Relaxed structures from a DFT study of Ti substituting for Co at the Σ11 (113)[1-10] symmetric tilt grain boundary in fluorite CoSi2

They can include metastable forms and reference structures, such as a clean host or a free molecule. Learned potentials proposed many of the starting structures, and made any amorphous part.

A periodic cell (Co59Si120Ti), relaxed in r2SCAN with the first 26 atoms held:
180
Lattice="9.3966 6.233 0 -5.638 6.233 0 0 0 24.167" pbc="T T T"
Si -1.751 3.025 0.036
Si 1.753 2.995 0.038
Si 3.632 9.229 0.038
Si 0.128 9.258 0.036
Si -3.774 4.719 1.103
Si 3.744 4.719 1.103
Si 0.012 4.784 1.135
Si 1.891 11.017 1.135
Si -1.89 6.442 1.382
Si 5.627 6.442 1.382
Si 0.009 0.153 1.489
Si 1.889 6.386 1.489
Si 1.903 6.186 22.574
Si 3.783 12.419 22.574
Si -1.891 6.326 22.694
Si 5.626 6.326 22.694
Co -0.003 2.228 22.853
Co 1.876 8.461 22.853
Si -3.765 4.527 23.04
Si 3.752 4.527 23.04
Si -0.001 4.692 23.037
Si 1.878 10.925 23.037
Co -3.831 6.83 24.094
Co 3.687 6.83 24.094
Co 0.06 6.886 24.142
Co 7.578 6.886 24.142
Co 1.869 4.044 2.047
Co -1.874 4.11 2.028
Co 5.645 4.109 2.025
Co 3.751 10.278 2.049
Si 1.881 1.766 2.284
Si -0.003 8.033 2.279
Si 3.761 8.001 2.284
Si 7.515 8.033 2.282
Si -0.014 3.488 3.279
Si 3.768 3.485 3.259
Si 1.869 9.722 3.276
Si 5.647 9.729 3.273
Co -1.875 7.443 3.443
Co 5.641 7.449 3.448
Co -0.004 1.216 3.478
Co 1.874 7.449 3.474
Si -1.884 5.204 4.045
Si 1.871 5.197 4.033
Si 5.641 5.207 4.038
Si 3.764 11.431 4.035
Si -3.752 6.888 4.714
Si -0.008 6.893 4.734
Si 3.762 6.886 4.711
Si 7.51 6.899 4.738
Co -0.011 4.637 5.239
Co 3.754 4.628 5.22
Co 1.887 10.874 5.233
Co -3.756 4.64 5.251
Si -0.003 2.335 5.543
Si -1.879 8.556 5.53
Si 1.869 8.571 5.535
Si 5.64 8.565 5.538
Si 1.875 4.048 6.39
Si -1.881 4.077 6.438
Si 5.637 4.055 6.385
Si 3.759 10.304 6.419
Co 1.879 1.748 6.72
Co 3.747 7.996 6.711
Co -0.007 7.999 6.751
Co 7.519 8.016 6.759
Si -0.007 5.745 7.221
Si 3.743 5.754 7.188
Si 7.548 5.76 7.204
Si -3.762 5.74 7.252
Si 0.002 1.204 7.946
Si -1.884 7.428 7.942
Si 1.878 7.441 7.937
Si 5.624 7.456 7.927
Co 1.858 5.165 8.449
Co 5.659 5.21 8.394
Co -1.869 5.201 8.512
Co 3.756 11.43 8.516
Si 3.747 9.123 8.65
Si 1.868 2.847 8.665
Si -1.875 2.919 8.729
Si -0.011 9.147 8.709
Si 3.83 4.568 9.472
Si 1.803 10.898 9.63
Si -3.693 4.649 9.689
Si -0.05 4.601 9.663
Co 0.015 2.32 10.012
Co -1.893 8.505 10.002
Co 5.591 8.593 9.965
Co 1.885 8.651 9.969
Si 5.634 6.255 10.424
Si 1.832 6.352 10.364
Si 9.327 6.291 10.516
Si -1.83 6.148 10.611
Co 1.946 4.016 10.72
Co 3.738 10.243 10.791
Si 1.875 1.526 10.931
Si 3.734 7.814 10.916
Si 7.48 7.979 10.949
Si 0.024 7.971 10.965
Ti 3.687 5.494 12.023
Co -3.811 5.599 12.02
Co 0.178 5.653 12.004
Co 7.465 5.667 12.007
Si 0.195 3.268 12.111
Si 1.924 9.531 12.13
Si 5.54 9.488 12.118
Si 3.551 2.966 12.195
Si 1.86 1.397 13.231
Si 0.023 7.746 13.206
Si 3.731 7.77 13.23
Si 7.493 7.797 13.182
Si -1.832 5.961 13.396
Si 3.701 12.321 13.529
Si 5.635 6.142 13.661
Si 1.871 6.196 13.712
Co 0.003 2.188 14.112
Co -1.891 8.196 14.191
Co 1.867 8.516 14.167
Co 5.623 8.458 14.152
Si -3.765 4.501 14.369
Si 0.02 4.462 14.387
Si 1.854 10.763 14.407
Si 3.785 4.323 14.459
Si 1.885 2.73 15.386
Si -1.871 2.777 15.367
Si -0.029 8.98 15.398
Si 3.757 9.02 15.398
Co -1.871 5.057 15.523
Co 1.89 5.013 15.608
Co 5.635 5.027 15.637
Co 3.755 11.303 15.559
Si 0.001 1.075 16.139
Si 1.888 7.293 16.147
Si 5.625 7.292 16.145
Si -1.881 7.262 16.241
Si -3.757 5.588 16.832
Si 0.003 5.59 16.828
Si 7.523 5.616 16.845
Si 3.761 5.597 16.872
Co 7.515 7.867 17.333
Co 1.872 1.61 17.374
Co 0.007 7.839 17.366
Co 3.759 7.861 17.357
Si -1.884 3.936 17.635
Si 3.763 10.169 17.646
Si 1.886 3.905 17.672
Si 5.632 3.908 17.684
Si -0.009 2.193 18.529
Si 1.885 8.426 18.535
Si 5.64 8.422 18.535
Si -1.878 8.42 18.555
Co -0.005 4.499 18.822
Co 1.887 10.734 18.831
Co -3.755 4.487 18.853
Co 3.757 4.481 18.878
Si 3.751 6.741 19.343
Si 7.522 6.748 19.333
Si -3.768 6.74 19.357
Si 0.01 6.738 19.356
Si 1.871 5.054 20.049
Si 3.759 11.289 20.048
Si -1.875 5.053 20.051
Si 5.648 5.058 20.052
Co -0.005 1.069 20.597
Co -1.876 7.288 20.603
Co 1.88 7.301 20.601
Co 5.642 7.294 20.593
Si 3.764 3.343 20.842
Si -0.01 3.385 20.768
Si 1.875 9.618 20.772
Si 5.643 9.583 20.827
Si 1.95 1.623 21.772
Si -0.08 7.879 21.793
Si 3.833 7.858 21.77
Si 7.437 7.878 21.79
Co 1.849 3.908 22.087
Co -1.855 3.958 22.099
Co 5.663 3.96 22.1
Co 3.731 10.141 22.086

A periodic cell (Co59Si120Ti), relaxed in r2SCAN with the first 26 atoms held:
180
Lattice="9.3966 6.233 0 -5.638 6.233 0 0 0 24.167" pbc="T T T"
Si -1.751 3.025 0.036
Si 1.753 2.995 0.038
Si 3.632 9.229 0.038
Si 0.128 9.258 0.036
Si -3.774 4.719 1.103
Si 3.744 4.719 1.103
Si 0.012 4.784 1.135
Si 1.891 11.017 1.135
Si -1.89 6.442 1.382
Si 5.627 6.442 1.382
Si 0.009 0.153 1.489
Si 1.889 6.386 1.489
Si 1.903 6.186 22.574
Si 3.783 12.419 22.574
Si -1.891 6.326 22.694
Si 5.626 6.326 22.694
Co -0.003 2.228 22.853
Co 1.876 8.461 22.853
Si -3.765 4.527 23.04
Si 3.752 4.527 23.04
Si -0.001 4.692 23.037
Si 1.878 10.925 23.037
Co -3.831 6.83 24.094
Co 3.687 6.83 24.094
Co 0.06 6.886 24.142
Co 7.578 6.886 24.142
Co 1.868 4.045 2.05
Co -1.872 4.111 2.027
Co 5.643 4.108 2.024
Co 3.75 10.277 2.048
Si 1.883 1.767 2.282
Si -0.001 8.032 2.28
Si 3.762 8 2.282
Si 7.518 8.035 2.282
Si -0.013 3.496 3.286
Si 3.767 3.485 3.259
Si 1.867 9.721 3.274
Si 5.65 9.724 3.264
Co -1.875 7.444 3.445
Co 5.643 7.446 3.445
Co 0 1.22 3.478
Co 1.877 7.449 3.474
Si -1.873 5.206 4.043
Si 1.87 5.2 4.034
Si 5.637 5.206 4.037
Si 3.763 11.434 4.031
Si -3.75 6.887 4.717
Si -0.006 6.899 4.735
Si 3.765 6.885 4.712
Si 7.512 6.902 4.734
Co -3.75 4.636 5.231
Co 3.749 4.631 5.22
Co 1.88 10.871 5.229
Co -0.003 4.646 5.256
Si 0 2.34 5.541
Si -1.872 8.561 5.534
Si 1.873 8.566 5.535
Si 5.642 8.565 5.532
Si -1.88 4.084 6.438
Si 1.878 4.066 6.418
Si 5.631 4.053 6.384
Si 3.763 10.293 6.389
Co 1.887 1.76 6.719
Co 3.755 7.991 6.716
Co 7.518 8.022 6.75
Co 0.002 8.002 6.754
Si 0.006 5.749 7.249
Si 3.726 5.75 7.198
Si -3.75 5.754 7.214
Si 7.525 5.766 7.189
Si 0.004 1.224 7.933
Si 1.883 7.431 7.94
Si 5.64 7.449 7.934
Si -1.88 7.445 7.951
Co 5.603 5.196 8.398
Co 3.775 11.42 8.441
Co -1.886 5.22 8.508
Co 1.885 5.189 8.502
Si 3.776 9.108 8.649
Si -1.879 2.93 8.725
Si 1.909 2.884 8.662
Si -0.012 9.134 8.726
Si 1.815 10.814 9.452
Si 3.841 4.604 9.647
Si -3.699 4.627 9.667
Si -0.063 4.68 9.681
Co 0.048 2.427 9.958
Co -1.891 8.529 10.019
Co 1.913 8.564 9.991
Co 5.627 8.578 9.986
Si 0.002 0.134 10.356
Si 5.669 6.234 10.424
Si 1.878 6.292 10.487
Si -1.894 6.177 10.617
Co 3.716 10.267 10.715
Co 1.92 4.03 10.785
Si 1.867 1.6 10.946
Si 3.793 7.783 10.94
Si 7.55 7.945 10.93
Si 0.014 7.945 10.968
Ti 7.595 5.51 11.996
Co 0.06 5.646 11.994
Si 3.708 3.235 12.125
Si 0.075 3.284 12.116
Co 3.819 5.591 12.062
Co -3.937 5.676 12.065
Si 5.469 9.532 12.106
Si 2.094 9.23 12.191
Si 1.851 1.543 13.219
Si 0.028 7.716 13.207
Si 3.785 7.664 13.235
Si 7.537 7.808 13.202
Si -1.908 6.061 13.446
Si 1.91 6.017 13.518
Si 5.669 6.109 13.657
Si 3.746 12.446 13.723
Co -1.874 8.372 14.115
Co 5.631 8.468 14.126
Co 0.016 2.291 14.179
Co 1.908 8.283 14.211
Si 3.78 4.438 14.404
Si -3.78 4.508 14.389
Si -0.011 4.546 14.366
Si 1.855 10.607 14.465
Si -1.894 2.794 15.381
Si 1.917 2.767 15.397
Si 0.003 8.973 15.381
Si 3.761 8.996 15.402
Co -1.894 5.074 15.533
Co 1.891 5.034 15.57
Co 5.614 5.022 15.635
Co 3.75 11.274 15.626
Si -0.009 1.076 16.149
Si 5.641 7.293 16.137
Si -1.879 7.299 16.155
Si 1.88 7.26 16.217
Si -0.008 5.598 16.812
Si 7.503 5.613 16.847
Si -3.755 5.6 16.853
Si 3.752 5.585 16.875
Co 7.511 7.871 17.343
Co 1.878 1.618 17.354
Co -0.005 7.847 17.366
Co 3.768 7.843 17.366
Si -1.889 3.944 17.637
Si 1.883 3.922 17.656
Si 5.63 3.907 17.686
Si 3.761 10.145 17.674
Si -0.005 2.195 18.527
Si -1.883 8.419 18.544
Si 1.881 8.427 18.539
Si 5.644 8.422 18.543
Co -0.005 4.504 18.816
Co 1.881 10.735 18.837
Co -3.755 4.486 18.864
Co 3.75 4.48 18.881
Si -3.767 6.742 19.345
Si 7.523 6.749 19.335
Si 0.005 6.743 19.354
Si 3.755 6.737 19.355
Si -1.873 5.055 20.05
Si 1.866 5.054 20.052
Si 5.641 5.056 20.055
Si 3.756 11.291 20.05
Co 0 1.073 20.595
Co -1.88 7.289 20.6
Co 1.88 7.301 20.599
Co 5.642 7.293 20.601
Si 3.762 3.342 20.842
Si -0.009 3.389 20.766
Si 1.874 9.617 20.773
Si 5.645 9.581 20.833
Si 1.95 1.623 21.773
Si -0.081 7.877 21.791
Si 3.831 7.857 21.774
Si 7.439 7.88 21.788
Co 1.849 3.906 22.087
Co -1.854 3.961 22.1
Co 5.662 3.958 22.102
Co 3.73 10.141 22.086

A periodic cell (Co59Si120Ti), relaxed in r2SCAN with the first 26 atoms held:
180
Lattice="9.3966 6.233 0 -5.638 6.233 0 0 0 24.167" pbc="T T T"
Si -1.751 3.025 0.036
Si 1.753 2.995 0.038
Si 3.632 9.229 0.038
Si 0.128 9.258 0.036
Si -3.774 4.719 1.103
Si 3.744 4.719 1.103
Si 0.012 4.784 1.135
Si 1.891 11.017 1.135
Si -1.89 6.442 1.382
Si 5.627 6.442 1.382
Si 0.009 0.153 1.489
Si 1.889 6.386 1.489
Si 1.903 6.186 22.574
Si 3.783 12.419 22.574
Si -1.891 6.326 22.694
Si 5.626 6.326 22.694
Co -0.003 2.228 22.853
Co 1.876 8.461 22.853
Si -3.765 4.527 23.04
Si 3.752 4.527 23.04
Si -0.001 4.692 23.037
Si 1.878 10.925 23.037
Co -3.831 6.83 24.094
Co 3.687 6.83 24.094
Co 0.06 6.886 24.142
Co 7.578 6.886 24.142
Co -1.872 4.111 2.03
Co 5.645 4.112 2.03
Co 1.87 4.047 2.053
Co 3.749 10.28 2.054
Si 1.885 1.768 2.287
Si 0.002 8.033 2.285
Si 3.764 8.001 2.287
Si 7.519 8.034 2.284
Si -0.01 3.493 3.287
Si 3.769 3.495 3.275
Si 1.867 9.729 3.29
Si 5.65 9.726 3.272
Co 0.001 1.217 3.483
Co -1.872 7.448 3.452
Co 5.646 7.446 3.451
Co 1.879 7.451 3.483
Si -1.872 5.207 4.049
Si 1.882 5.198 4.043
Si 3.761 11.432 4.045
Si 5.643 5.205 4.053
Si -3.748 6.891 4.727
Si -0.004 6.9 4.748
Si 3.769 6.887 4.721
Si 7.516 6.9 4.744
Co -3.751 4.638 5.243
Co 3.763 4.637 5.249
Co 0.004 4.642 5.252
Co 1.881 10.877 5.26
Si -1.869 8.565 5.544
Si 5.653 8.563 5.544
Si 0.009 2.336 5.551
Si 1.877 8.571 5.552
Si -1.876 4.073 6.432
Si 1.883 4.07 6.426
Si 5.638 4.073 6.442
Si 3.767 10.302 6.42
Co 1.894 1.762 6.736
Co 3.765 7.992 6.721
Co -0.002 8.014 6.766
Co 7.528 8.01 6.763
Si -3.755 5.749 7.235
Si 3.753 5.747 7.244
Si 0.014 5.754 7.235
Si 7.534 5.754 7.246
Si 1.884 7.435 7.939
Si 5.643 7.438 7.95
Si 0.014 1.206 7.954
Si -1.871 7.446 7.975
Co -1.869 5.204 8.488
Co 1.874 5.193 8.498
Co 5.64 5.202 8.493
Co 3.775 11.425 8.495
Si -1.862 2.911 8.735
Si 1.892 2.872 8.677
Si 3.785 9.104 8.659
Si -0.002 9.138 8.758
Si 1.827 10.858 9.641
Si -3.665 4.624 9.671
Si -0.072 4.63 9.665
Si 3.837 4.622 9.687
Co 0.055 2.335 10.011
Co -1.889 8.541 10.047
Co 5.636 8.545 10.004
Co 1.921 8.558 9.974
Si -0.032 0.068 10.488
Si 1.851 6.317 10.501
Si -1.852 6.194 10.562
Si 5.669 6.174 10.58
Co 1.876 4.04 10.738
Co 3.786 10.258 10.736
Si 3.78 7.794 10.919
Si 1.888 1.536 10.98
Si 7.535 7.969 10.956
Si 0.029 7.985 11.053
Co -3.809 5.619 12.046
Co 0.039 5.655 11.964
Co 3.681 5.718 12.006
Co 7.589 5.7 11.988
Si 0.128 3.275 12.124
Si 2.18 9.471 12.085
Si 5.534 9.484 12.109
Si 3.321 3.187 12.188
Ti 5.569 3.796 12.943
Si 3.725 7.735 13.213
Si 7.581 7.798 13.186
Si 2.062 1.436 13.318
Si -0.158 7.567 13.337
Si -1.885 5.903 13.431
Si 5.672 6.211 13.504
Si 3.775 12.341 13.549
Si 1.839 6.119 13.552
Co 0.083 2.165 14.137
Co 1.854 8.429 14.135
Co 5.64 8.394 14.118
Si -3.774 4.436 14.403
Si -0.002 4.423 14.409
Si 3.675 4.531 14.368
Si 1.946 10.716 14.422
Si 1.905 2.715 15.407
Si -1.86 2.755 15.369
Si -0.023 8.931 15.388
Si 3.758 8.985 15.382
Co 5.604 4.981 15.489
Co -1.883 5.054 15.537
Co 1.894 4.98 15.554
Co 3.765 11.271 15.575
Si -1.901 7.273 16.119
Si 1.886 7.257 16.128
Si 5.629 7.254 16.132
Si -0.002 1.046 16.153
Si 0.005 5.569 16.82
Si 3.768 5.581 16.845
Si 7.494 5.585 16.805
Si -3.757 5.57 16.852
Co -0.019 7.831 17.31
Co 3.754 7.829 17.336
Co 7.503 7.833 17.325
Co 1.888 1.6 17.353
Si -1.893 3.911 17.643
Si 5.63 3.917 17.641
Si 1.874 3.91 17.667
Si 3.766 10.137 17.653
Si -0.007 2.18 18.516
Si -1.876 8.401 18.546
Si 1.869 8.413 18.509
Si 5.633 8.409 18.528
Co -0.007 4.489 18.818
Co 1.872 10.727 18.805
Co -3.76 4.473 18.86
Co 3.76 4.475 18.852
Si -3.763 6.731 19.345
Si -0.002 6.735 19.328
Si 3.748 6.736 19.339
Si 7.521 6.738 19.337
Si -1.874 5.047 20.05
Si 1.872 5.05 20.04
Si 5.642 5.05 20.046
Si 3.746 11.282 20.038
Co 0.002 1.066 20.589
Co -1.876 7.287 20.599
Co 1.868 7.302 20.582
Co 5.638 7.285 20.591
Si 3.764 3.345 20.83
Si -0.01 3.38 20.765
Si 1.87 9.617 20.759
Si 5.641 9.575 20.83
Si 1.95 1.623 21.767
Si -0.079 7.876 21.787
Si 3.825 7.856 21.759
Si 7.439 7.875 21.779
Co 1.85 3.908 22.082
Co -1.855 3.954 22.101
Co 5.663 3.957 22.097
Co 3.728 10.14 22.083

A periodic cell (Co59Si120Ti), relaxed in r2SCAN with the first 26 atoms held:
180
Lattice="9.3966 6.233 0 -5.638 6.233 0 0 0 24.167" pbc="T T T"
Si -1.751 3.025 0.036
Si 1.753 2.995 0.038
Si 3.632 9.229 0.038
Si 0.128 9.258 0.036
Si -3.774 4.719 1.103
Si 3.744 4.719 1.103
Si 0.012 4.784 1.135
Si 1.891 11.017 1.135
Si -1.89 6.442 1.382
Si 5.627 6.442 1.382
Si 0.009 0.153 1.489
Si 1.889 6.386 1.489
Si 1.903 6.186 22.574
Si 3.783 12.419 22.574
Si -1.891 6.326 22.694
Si 5.626 6.326 22.694
Co -0.003 2.228 22.853
Co 1.876 8.461 22.853
Si -3.765 4.527 23.04
Si 3.752 4.527 23.04
Si -0.001 4.692 23.037
Si 1.878 10.925 23.037
Co -3.831 6.83 24.094
Co 3.687 6.83 24.094
Co 0.06 6.886 24.142
Co 7.578 6.886 24.142
Co -1.873 4.112 2.029
Co 5.644 4.112 2.03
Co 1.87 4.049 2.054
Co 3.749 10.281 2.054
Si 1.882 1.77 2.287
Si -0.001 8.035 2.284
Si 3.762 8.002 2.286
Si 7.516 8.035 2.283
Si -0.012 3.497 3.288
Si 3.769 3.497 3.274
Si 1.867 9.731 3.289
Si 5.648 9.729 3.272
Co -0.002 1.22 3.481
Co 5.643 7.449 3.451
Co -1.875 7.451 3.451
Co 1.877 7.454 3.481
Si -1.877 5.21 4.046
Si 1.877 5.202 4.043
Si 3.757 11.435 4.044
Si 5.64 5.209 4.051
Si -3.752 6.894 4.723
Si -0.005 6.906 4.746
Si 3.764 6.893 4.722
Si 7.511 6.906 4.746
Co -3.755 4.643 5.243
Co 3.76 4.643 5.246
Co -0.004 4.648 5.252
Co 1.877 10.883 5.256
Si -0.003 2.342 5.549
Si -1.871 8.571 5.542
Si 1.873 8.576 5.549
Si 5.642 8.569 5.542
Si -1.882 4.085 6.436
Si 1.878 4.076 6.421
Si 5.635 4.078 6.439
Si 3.762 10.31 6.419
Co 1.887 1.768 6.726
Co 3.757 8.001 6.724
Co 0 8.019 6.764
Co 7.514 8.021 6.763
Si -3.762 5.758 7.233
Si 0.005 5.761 7.236
Si 3.749 5.756 7.238
Si 7.524 5.763 7.243
Si 0.003 1.219 7.944
Si -1.877 7.45 7.954
Si 1.882 7.449 7.953
Si 5.631 7.448 7.957
Co -1.88 5.217 8.501
Co 1.874 5.199 8.489
Co 5.633 5.209 8.491
Co 3.764 11.439 8.485
Si -1.886 2.923 8.733
Si 1.884 2.883 8.666
Si 3.771 9.118 8.662
Si -0.006 9.147 8.756
Si -3.676 4.637 9.676
Si -0.07 4.648 9.651
Si 3.827 4.623 9.669
Si 1.817 10.883 9.656
Co 0.03 2.366 9.992
Co -1.897 8.518 10.021
Co 1.911 8.596 9.994
Co 5.602 8.551 10.011
Si -0.042 0.091 10.47
Si 1.855 6.335 10.457
Si -1.852 6.186 10.605
Si 5.661 6.199 10.566
Co 1.87 4.048 10.747
Co 3.78 10.284 10.731
Si 1.873 1.547 10.93
Si 3.761 7.806 10.965
Si 7.52 7.999 10.951
Si 0.019 7.991 11.051
Co -3.798 5.616 12.048
Co 0.085 5.661 11.965
Co 3.686 5.689 11.961
Co 7.593 5.774 11.956
Si 3.418 3.211 12.116
Si 0.121 3.268 12.123
Si 2.254 9.47 12.138
Si 5.542 9.505 12.104
Ti 5.656 3.809 12.965
Si 1.868 1.451 13.216
Si 7.513 7.816 13.184
Si 0.115 7.562 13.336
Si 3.531 7.732 13.301
Si -1.868 6.007 13.453
Si 5.605 6.224 13.464
Si 1.894 6.002 13.568
Si 3.748 12.362 13.551
Co 0.007 2.186 14.147
Co -1.88 8.328 14.125
Co 5.557 8.39 14.103
Si 1.95 10.769 14.349
Si -0.022 4.428 14.433
Si -3.762 4.466 14.362
Si 3.701 4.364 14.507
Si -1.915 2.748 15.369
Si 1.878 2.727 15.394
Si -0.001 8.912 15.381
Si 3.751 8.964 15.396
Co -1.9 5.02 15.545
Co 5.661 4.972 15.488
Co 3.731 11.217 15.547
Co 1.881 5.045 15.58
Si -0.005 1.022 16.139
Si 5.642 7.245 16.124
Si 1.894 7.272 16.12
Si -1.9 7.253 16.154
Si -3.772 5.566 16.829
Si -0.025 5.569 16.83
Si 7.498 5.589 16.819
Si 3.79 5.559 16.852
Co 1.873 1.592 17.349
Co 0.023 7.838 17.314
Co 3.758 7.815 17.325
Co 7.506 7.83 17.327
Si -1.887 3.904 17.648
Si 5.636 3.913 17.645
Si 1.873 3.899 17.66
Si 3.767 10.135 17.66
Si -0.012 2.177 18.517
Si -1.871 8.398 18.526
Si 1.889 8.406 18.531
Si 5.635 8.406 18.524
Co -0.004 4.488 18.823
Co 1.877 10.724 18.81
Co -3.761 4.472 18.854
Co 3.763 4.464 18.851
Si -3.767 6.729 19.345
Si 0.01 6.733 19.327
Si 3.747 6.726 19.338
Si 7.523 6.736 19.337
Si -1.878 5.047 20.044
Si 1.876 5.043 20.044
Si 5.645 5.046 20.046
Si 3.75 11.28 20.04
Co -0.002 1.061 20.594
Co -1.869 7.285 20.587
Co 1.877 7.297 20.593
Co 5.634 7.285 20.583
Si 3.765 3.34 20.828
Si -0.008 3.378 20.766
Si 1.872 9.614 20.763
Si 5.643 9.574 20.829
Si 1.952 1.62 21.76
Si -0.079 7.875 21.786
Si 3.828 7.854 21.764
Si 7.436 7.875 21.78
Co 1.851 3.902 22.085
Co -1.855 3.956 22.099
Co 5.662 3.957 22.098
Co 3.729 10.139 22.083

A periodic cell (Co59Si120Ti), relaxed in r2SCAN with the first 26 atoms held:
180
Lattice="9.3966 6.233 0 -5.638 6.233 0 0 0 24.167" pbc="T T T"
Si -1.751 3.025 0.036
Si 1.753 2.995 0.038
Si 3.632 9.229 0.038
Si 0.128 9.258 0.036
Si -3.774 4.719 1.103
Si 3.744 4.719 1.103
Si 0.012 4.784 1.135
Si 1.891 11.017 1.135
Si -1.89 6.442 1.382
Si 5.627 6.442 1.382
Si 0.009 0.153 1.489
Si 1.889 6.386 1.489
Si 1.903 6.186 22.574
Si 3.783 12.419 22.574
Si -1.891 6.326 22.694
Si 5.626 6.326 22.694
Co -0.003 2.228 22.853
Co 1.876 8.461 22.853
Si -3.765 4.527 23.04
Si 3.752 4.527 23.04
Si -0.001 4.692 23.037
Si 1.878 10.925 23.037
Co -3.831 6.83 24.094
Co 3.687 6.83 24.094
Co 0.06 6.886 24.142
Co 7.578 6.886 24.142
Co -1.873 4.11 2.026
Co 5.644 4.112 2.029
Co 1.87 4.046 2.051
Co 3.749 10.279 2.052
Si 1.883 1.768 2.284
Si 0.001 8.033 2.281
Si 3.764 8.001 2.284
Si 7.518 8.034 2.281
Si -0.012 3.493 3.282
Si 3.769 3.495 3.27
Si 1.867 9.729 3.286
Si 5.65 9.725 3.267
Co -1.873 7.449 3.448
Co 5.645 7.447 3.447
Co -0.001 1.218 3.478
Co 1.879 7.453 3.478
Si -1.874 5.208 4.041
Si 1.879 5.2 4.039
Si 5.642 5.206 4.048
Si 3.761 11.433 4.04
Si -3.75 6.889 4.717
Si -0.004 6.901 4.739
Si 3.768 6.888 4.714
Si 7.514 6.901 4.739
Co -3.751 4.638 5.235
Co -0.001 4.643 5.245
Co 3.761 4.64 5.242
Co 1.881 10.879 5.253
Si 0 2.339 5.543
Si -1.871 8.568 5.536
Si 1.877 8.573 5.545
Si 5.65 8.565 5.537
Si -1.878 4.077 6.428
Si 1.879 4.071 6.414
Si 5.637 4.075 6.43
Si 3.768 10.301 6.41
Co 1.887 1.764 6.718
Co 3.764 7.993 6.711
Co -0.001 8.015 6.754
Co 7.521 8.014 6.756
Si -3.754 5.753 7.222
Si 0.008 5.757 7.225
Si 3.75 5.751 7.235
Si 7.532 5.757 7.239
Si 0.009 1.211 7.939
Si -1.878 7.445 7.943
Si 1.886 7.44 7.93
Si 5.638 7.44 7.944
Co -1.872 5.212 8.487
Co 1.867 5.196 8.481
Co 5.637 5.201 8.482
Co 3.781 11.428 8.477
Si 3.782 9.109 8.649
Si -1.873 2.916 8.726
Si 1.885 2.877 8.659
Si -0.007 9.144 8.739
Si 1.83 10.874 9.632
Si -3.659 4.626 9.672
Si -0.076 4.64 9.654
Si 3.826 4.624 9.664
Co 0.039 2.353 9.991
Co -1.91 8.516 10.008
Co 5.625 8.547 9.996
Co 1.924 8.578 9.963
Si -0.027 0.08 10.447
Si 1.845 6.329 10.466
Si -1.848 6.178 10.596
Si 5.666 6.187 10.561
Co 1.863 4.046 10.729
Co 3.801 10.269 10.729
Si 1.878 1.534 10.939
Si 3.773 7.806 10.914
Si 7.53 7.983 10.942
Si 0.019 8.032 11.007
Co 3.654 5.713 11.93
Co 7.633 5.734 11.899
Co 0.07 5.652 11.991
Si 3.391 3.216 12.112
Si 0.129 3.269 12.119
Co -3.795 5.584 12.087
Si 2.194 9.496 12.076
Si 5.548 9.455 12.119
Ti 5.611 3.835 12.993
Si 1.878 1.441 13.227
Si 3.697 7.722 13.215
Si 7.56 7.799 13.173
Si 0.01 7.571 13.257
Si 5.664 6.174 13.442
Si -1.886 5.992 13.479
Si 3.752 12.337 13.545
Si 1.9 6.083 13.57
Co 0.027 2.198 14.14
Co 5.617 8.3 14.146
Co -1.882 8.359 14.149
Co 1.859 8.502 14.166
Si -3.776 4.418 14.405
Si 0.015 4.451 14.422
Si 1.88 10.781 14.449
Si 3.787 4.415 14.552
Si 1.887 2.736 15.394
Si -1.877 2.753 15.368
Si -0.028 8.944 15.435
Si 3.762 8.993 15.388
Co -1.888 5.014 15.552
Co 1.938 5.037 15.582
Co 3.724 11.276 15.573
Si 0.01 1.063 16.148
Si 1.887 7.286 16.145
Si -1.899 7.243 16.156
Si 5.642 7.273 16.182
Si -3.763 5.585 16.839
Si 0.003 5.579 16.818
Si 7.496 5.616 16.832
Si 3.779 5.595 16.881
Co 3.776 7.828 17.347
Co 7.51 7.841 17.339
Co 1.878 1.607 17.361
Co -0.001 7.823 17.353
Si -1.891 3.91 17.652
Si 1.869 3.906 17.666
Si 5.619 3.888 17.654
Si 3.773 10.137 17.657
Si -0.005 2.184 18.525
Si -1.881 8.393 18.55
Si 1.888 8.401 18.529
Si 5.642 8.432 18.545
Co -0.007 4.493 18.82
Co 3.771 4.474 18.848
Co 1.858 10.721 18.782
Co -3.764 4.486 18.859
Si 7.522 6.739 19.349
Si -3.763 6.739 19.353
Si -0.001 6.733 19.352
Si 3.749 6.738 19.358
Si -1.878 5.054 20.049
Si 1.878 5.05 20.04
Si 3.738 11.284 20.034
Si 5.646 5.055 20.066
Co -0.007 1.064 20.595
Co -1.876 7.291 20.608
Co 1.877 7.299 20.595
Co 5.639 7.292 20.598
Si 3.767 3.345 20.83
Si -0.011 3.382 20.767
Si 1.868 9.618 20.756
Si 5.642 9.581 20.832
Si 1.947 1.621 21.77
Si -0.078 7.873 21.796
Si 3.829 7.858 21.77
Si 7.437 7.879 21.787
Co 1.851 3.907 22.079
Co -1.856 3.958 22.099
Co 5.664 3.956 22.1
Co 3.725 10.145 22.075
